Relaxed structures: Pm-3m LaCd(110) on P43212 Cu2S(100)

2 cells of LaCd(110) on 1 of Cu2S(100), with [001] along [010]; the film is strained by +1.6% and +0.6% in the plane and −1.2% along its normal. The learned potential PET-MAD placed the film on the substrate, for up to three pairs of terminations. DFT then relaxed up to 6 Å on each side of the interface, with the rest of the substrate held and the rest of the film rigid, and the same atoms of each slab alone.

The interface (10 Cd, 48 Cu, 10 La and 24 S atoms), relaxed in r2SCAN+rVV10:
92
Lattice="3.9683 0 0 0 11.1164 0 0 0 50.4" pbc="T T F"
S 3.116 5.2 6.849
Cu 1.091 4.646 7.671
Cu 2.473 6.883 7.997
S 1.672 2.599 9.035
Cu 3.048 4.66 9.131
S 1.759 8.558 9.139
Cu 0.516 6.676 9.666
Cu 3.611 1.926 9.797
Cu 3.755 9.27 9.962
Cu 1.052 4.152 10.49
Cu 2.306 7.589 11.15
S 3.874 0.057 11.174
Cu 1.549 1.723 11.341
S 3.488 5.53 11.372
Cu 1.882 10.221 11.913
Cu 0.033 3.749 12.771
Cu 0.652 6.48 13.243
S 1.974 8.337 13.238
Cu 3.316 0.922 13.253
S 1.994 2.779 13.258
Cu 0.005 9.259 13.9
Cu 1.99 4.636 14.58
S 0.01 0 15.222
Cu 1.332 1.857 15.227
S 3.958 5.558 15.242
Cu 2.636 7.415 15.237
Cu 1.979 10.194 15.884
Cu 3.963 3.701 16.564
Cu 3.316 0.922 17.222
S 1.994 2.779 17.226
Cu 0.652 6.48 17.211
S 1.974 8.337 17.206
Cu 0.005 9.259 17.868
Cu 1.99 4.636 18.548
S 0.01 0 19.19
Cu 1.332 1.857 19.195
S 3.958 5.558 19.21
Cu 2.636 7.415 19.206
Cu 1.979 10.194 19.853
Cu 3.963 3.701 20.532
Cu 3.316 0.922 21.19
S 1.994 2.779 21.195
Cu 0.652 6.48 21.179
S 1.974 8.337 21.175
Cu 0.005 9.259 21.837
Cu 1.99 4.636 22.517
S 0.01 0 23.159
Cu 1.332 1.857 23.163
S 3.958 5.558 23.179
Cu 2.636 7.415 23.174
Cu 1.979 10.194 23.821
Cu 3.963 3.701 24.501
Cu 0.652 6.48 25.148
S 1.974 8.337 25.143
Cu 3.316 0.922 25.158
S 1.994 2.779 25.163
Cu 0.005 8.789 26.214
Cu 1.807 4.614 26.496
S 3.792 5.491 27.106
S 0.162 0.337 27.173
Cu 1.79 2 27.284
Cu 2.119 10.405 27.36
Cu 2.035 7.984 27.472
Cu 0.545 3.864 28.563
Cu 0.034 9.427 28.621
Cu 3.953 7.044 28.723
S 2.51 2.93 29.242
Cu 3.296 0.752 29.397
Cu 1.968 8.382 29.811
S 1.003 10.571 30.509
S 1.099 6.329 30.608
Cu 1.312 1.792 30.838
La 3.047 4.554 31.614
La 3.07 10.842 32.557
Cd 1.123 7.705 32.868
Cd 1.036 2.389 33.292
Cd 1.051 5.304 34.712
Cd 1.049 0.001 35.445
La 3.07 8.053 35.452
La 3.029 2.783 35.755
Cd 1.045 2.338 38.252
La 3.029 5.117 38.252
Cd 1.045 7.896 38.252
La 3.029 10.675 38.252
La 3.028 2.336 40.908
La 3.028 7.894 40.908
Cd 1.047 5.119 41.069
Cd 1.047 10.678 41.069
Cd 1.048 2.336 43.553
Cd 1.048 7.894 43.553
La 3.027 5.112 43.683
La 3.027 10.67 43.683

The strained slab of Pm-3m LaCd(110) alone (10 Cd and 10 La atoms), relaxed in r2SCAN+rVV10:
20
Lattice="3.9683 0 0 0 11.1164 0 0 0 24" pbc="T T F"
Cd 1.038 2.439 6.611
La 3.021 5.222 6.64
Cd 1.037 8.002 6.612
La 3.021 10.78 6.633
La 3.021 2.48 9.258
Cd 1.037 5.277 9.253
La 3.021 8.043 9.258
Cd 1.037 10.836 9.256
Cd 1.037 2.429 12.006
La 3.021 5.208 12.006
Cd 1.037 7.987 12.006
La 3.021 10.766 12.006
La 3.02 2.426 14.662
La 3.02 7.985 14.662
Cd 1.04 5.21 14.823
Cd 1.04 10.768 14.823
Cd 1.04 2.427 17.307
Cd 1.04 7.985 17.307
La 3.019 5.203 17.438
La 3.019 10.761 17.438
